Relaxed structures: P4/nmm NdOCl(001) on P-43n Ag3PO4(100)

4 cells of NdOCl(001) on 2 of Ag3PO4(100), with [010] along [011]; the film is strained by +4.9% and +4.9% in the plane and −5.8% along its normal. The learned potential PET-MAD placed the film on the substrate, for up to three pairs of terminations. DFT then relaxed up to 6 Å on each side of the interface, with the rest of the substrate held and the rest of the film rigid, and the same atoms of each slab alone.

The interface (48 Ag, 24 Cl, 24 Nd, 88 O and 16 P atoms), relaxed in r2SCAN+rVV10:
200
Lattice="5.9819 5.9819 0 -5.9819 5.9819 0 0 0 56" pbc="T T F"
Ag 2.973 5.968 6.838
O 2.196 4.005 6.937
O 3.768 7.925 6.937
O -1.957 8.131 6.99
O 1.956 9.794 7.006
P 2.922 8.937 7.804
P -2.924 8.977 7.795
Ag -0.109 1.555 7.889
Ag 0.108 4.348 7.89
Ag 0.008 7.542 7.923
Ag -0.008 10.333 7.928
O 2.02 2.115 8.573
O -2.009 3.834 8.572
O 2.102 8.078 8.839
O -2.098 9.849 8.82
Ag -2.992 5.967 9.277
Ag 2.988 5.973 9.657
O -5.035 5.12 10.043
O 0.894 5.075 10.037
O -0.945 6.817 10.031
O 5.089 6.862 10.03
Ag -1.587 3.006 10.821
Ag 1.495 2.955 10.821
P -0.037 5.946 10.927
P -5.951 5.995 10.928
Ag -1.566 8.964 10.911
Ag 1.465 8.961 10.925
O 0.899 0.947 11.812
O -0.907 5.017 11.812
O 0.841 6.855 11.825
O -0.846 11.071 11.827
Ag -2.991 5.982 12.425
Ag 2.991 5.982 12.425
O -2.097 2.097 13.027
O -3.885 3.885 13.027
O 2.097 3.885 13.027
O -2.097 8.079 13.027
Ag 0 1.496 13.92
P -2.991 2.991 13.92
P 2.991 2.991 13.92
Ag 0 4.486 13.92
Ag 0 7.477 13.92
Ag 0 10.468 13.92
O 2.097 2.097 14.814
O -2.097 3.885 14.814
O 3.885 3.885 14.814
O 2.097 8.079 14.814
Ag -2.991 5.982 15.416
Ag 2.991 5.982 15.416
O -0.893 0.893 16.018
O -5.088 5.088 16.018
O 0.894 5.088 16.018
O -0.894 6.875 16.018
P 0 0 16.911
Ag -1.496 2.991 16.911
Ag 1.496 2.991 16.911
P 0 5.982 16.911
Ag -1.496 8.973 16.911
Ag 1.496 8.973 16.911
O 0.893 0.893 17.805
O -0.894 5.088 17.805
O 5.088 5.088 17.805
O 0.894 6.875 17.805
Ag -2.991 5.982 18.407
Ag 2.991 5.982 18.407
O -2.097 2.097 19.009
O -3.885 3.885 19.009
O 2.097 3.885 19.009
O -2.097 8.079 19.009
Ag 0 1.496 19.902
P -2.991 2.991 19.902
P 2.991 2.991 19.902
Ag 0 4.486 19.902
Ag 0 7.477 19.902
Ag 0 10.468 19.902
O 2.097 2.097 20.796
O -2.097 3.885 20.796
O 3.885 3.885 20.796
O 2.097 8.079 20.796
Ag -2.991 5.982 21.398
Ag 2.991 5.982 21.398
O -0.893 0.893 21.999
O -5.088 5.088 21.999
O 0.894 5.088 21.999
O -0.894 6.875 21.999
P 0 0 22.893
Ag -1.496 2.991 22.893
Ag 1.496 2.991 22.893
P 0 5.982 22.893
Ag -1.496 8.973 22.893
Ag 1.496 8.973 22.893
O 0.893 0.893 23.787
O -0.894 5.088 23.787
O 5.088 5.088 23.787
O 0.894 6.875 23.787
Ag -2.991 5.982 24.389
Ag 2.991 5.982 24.389
O 2.028 3.881 24.982
O -2.105 8.111 25.031
O 2.043 9.849 24.957
O -2.073 2.14 25.058
Ag -0.018 1.752 25.94
P 2.976 3.069 25.884
Ag -0.031 4.799 25.949
P 2.929 8.991 25.89
Ag -0.058 7.739 25.957
Ag 0.03 10.763 25.984
O 3.843 3.994 26.747
O 2.031 8.061 26.747
O 2.089 2.15 26.807
O -2.244 3.963 26.813
Ag -3.128 6.028 27.072
Ag 2.902 5.938 27.939
O 0.803 5.065 28.079
O 5.049 6.727 28.057
O -1.007 6.779 28.133
O 0.816 10.937 28.2
Ag -1.087 2.942 28.621
Ag -1.134 8.954 28.719
Ag 1.854 2.855 28.916
P -0.09 5.911 29.038
Ag 1.9 8.657 28.957
P 5.852 5.852 29.067
Ag -3.157 5.489 29.694
O -0.974 4.923 29.879
O 4.885 4.963 29.884
O 0.747 0.77 29.983
O 0.771 6.783 29.965
Cl 3.898 7.733 30.873
Cl -2.022 7.603 31.017
Cl 1.623 4.022 31.075
Cl 1.411 9.943 31.204
Nd -1.658 10.255 32.334
Nd -1.651 4.242 32.403
Nd 1.333 7.24 32.361
Nd -4.659 7.294 32.39
O -3.158 5.762 33.431
O -0.162 5.753 33.392
O 2.84 5.767 33.429
O -0.185 11.761 33.383
O -0.175 2.773 33.464
O -0.185 8.741 33.456
O 2.837 8.744 33.567
O -3.158 8.768 33.569
Nd -1.667 7.264 34.545
Nd 1.321 10.243 34.529
Nd 1.346 4.276 34.557
Nd 4.313 7.247 34.567
Cl -1.661 4.27 35.846
Cl -4.652 7.261 35.846
Cl 1.33 7.261 35.846
Cl -1.661 10.252 35.846
Cl 1.33 4.269 37.514
Cl -1.661 7.26 37.514
Cl 4.321 7.26 37.514
Cl 1.33 10.251 37.514
Nd -1.663 4.27 38.801
Nd -4.654 7.261 38.801
Nd 1.328 7.261 38.801
Nd -1.663 10.252 38.801
O -0.168 2.774 39.87
O -3.159 5.765 39.87
O -0.171 5.767 39.867
O 2.823 5.765 39.87
O -3.162 8.758 39.867
O -0.168 8.756 39.87
O 2.82 8.758 39.867
O -0.171 11.749 39.867
Nd 1.328 4.273 40.934
Nd -1.663 7.264 40.934
Nd 4.319 7.264 40.934
Nd 1.328 10.255 40.934
Cl -1.661 4.27 42.221
Cl -4.652 7.261 42.221
Cl 1.33 7.261 42.221
Cl -1.661 10.252 42.221
Cl 1.33 4.269 43.89
Cl -1.661 7.26 43.89
Cl 4.321 7.26 43.89
Cl 1.33 10.251 43.89
Nd -1.668 4.27 45.247
Nd -4.659 7.261 45.247
Nd 1.323 7.261 45.247
Nd -1.668 10.252 45.247
O -0.167 2.771 46.381
O -3.158 5.762 46.381
O -0.17 5.765 46.379
O 2.824 5.762 46.381
O -3.161 8.756 46.379
O -0.167 8.753 46.381
O 2.821 8.756 46.379
O -0.17 11.747 46.379
Nd 1.326 4.267 47.524
Nd -1.665 7.258 47.524
Nd 4.317 7.258 47.524
Nd 1.326 10.249 47.524
Cl -1.666 4.261 48.901
Cl -4.657 7.252 48.901
Cl 1.324 7.252 48.901
Cl -1.666 10.243 48.901

The strained slab of P4/nmm NdOCl(001) alone (24 Cl, 24 Nd and 24 O atoms), relaxed in r2SCAN+rVV10:
72
Lattice="5.9819 5.9819 0 -5.9819 5.9819 0 0 0 32" pbc="T T F"
Cl 1.308 4.263 7.138
Cl -1.681 7.254 7.138
Cl 4.3 7.254 7.138
Cl 1.308 10.247 7.138
Nd -1.677 4.276 8.515
Nd -4.669 7.267 8.515
Nd 1.313 7.267 8.515
Nd -1.677 10.258 8.515
O -0.183 2.778 9.597
O -3.174 5.769 9.597
O -0.183 5.769 9.597
O 2.808 5.769 9.597
O -3.174 8.76 9.596
O -0.183 8.76 9.597
O 2.808 8.76 9.596
O -0.183 11.751 9.597
Nd 1.313 4.274 10.675
Nd -1.678 7.265 10.675
Nd 4.303 7.265 10.675
Nd 1.313 10.256 10.675
Cl -1.677 4.272 11.977
Cl -4.668 7.263 11.977
Cl 1.313 7.263 11.977
Cl -1.677 10.254 11.977
Cl 1.314 4.271 13.646
Cl -1.677 7.262 13.646
Cl 4.304 7.262 13.646
Cl 1.313 10.253 13.646
Nd -1.68 4.273 14.932
Nd -4.671 7.264 14.932
Nd 1.311 7.264 14.932
Nd -1.68 10.255 14.932
O -0.184 2.776 16.001
O -3.175 5.767 16.001
O -0.187 5.769 15.998
O 2.807 5.767 16.001
O -3.178 8.76 15.998
O -0.184 8.758 16.001
O 2.804 8.76 15.998
O -0.187 11.751 15.998
Nd 1.312 4.276 17.065
Nd -1.679 7.267 17.065
Nd 4.303 7.267 17.065
Nd 1.312 10.258 17.065
Cl -1.677 4.272 18.353
Cl -4.668 7.263 18.353
Cl 1.313 7.263 18.353
Cl -1.677 10.254 18.353
Cl 1.314 4.271 20.021
Cl -1.677 7.262 20.021
Cl 4.304 7.262 20.021
Cl 1.313 10.253 20.021
Nd -1.684 4.272 21.378
Nd -4.675 7.263 21.378
Nd 1.307 7.263 21.378
Nd -1.684 10.254 21.378
O -0.183 2.773 22.512
O -3.174 5.764 22.512
O -0.186 5.767 22.51
O 2.808 5.764 22.512
O -3.177 8.758 22.51
O -0.183 8.755 22.512
O 2.805 8.758 22.51
O -0.186 11.749 22.51
Nd 1.31 4.269 23.655
Nd -1.681 7.261 23.655
Nd 4.3 7.261 23.655
Nd 1.31 10.252 23.655
Cl -1.683 4.263 25.032
Cl -4.674 7.254 25.032
Cl 1.308 7.254 25.032
Cl -1.683 10.245 25.032
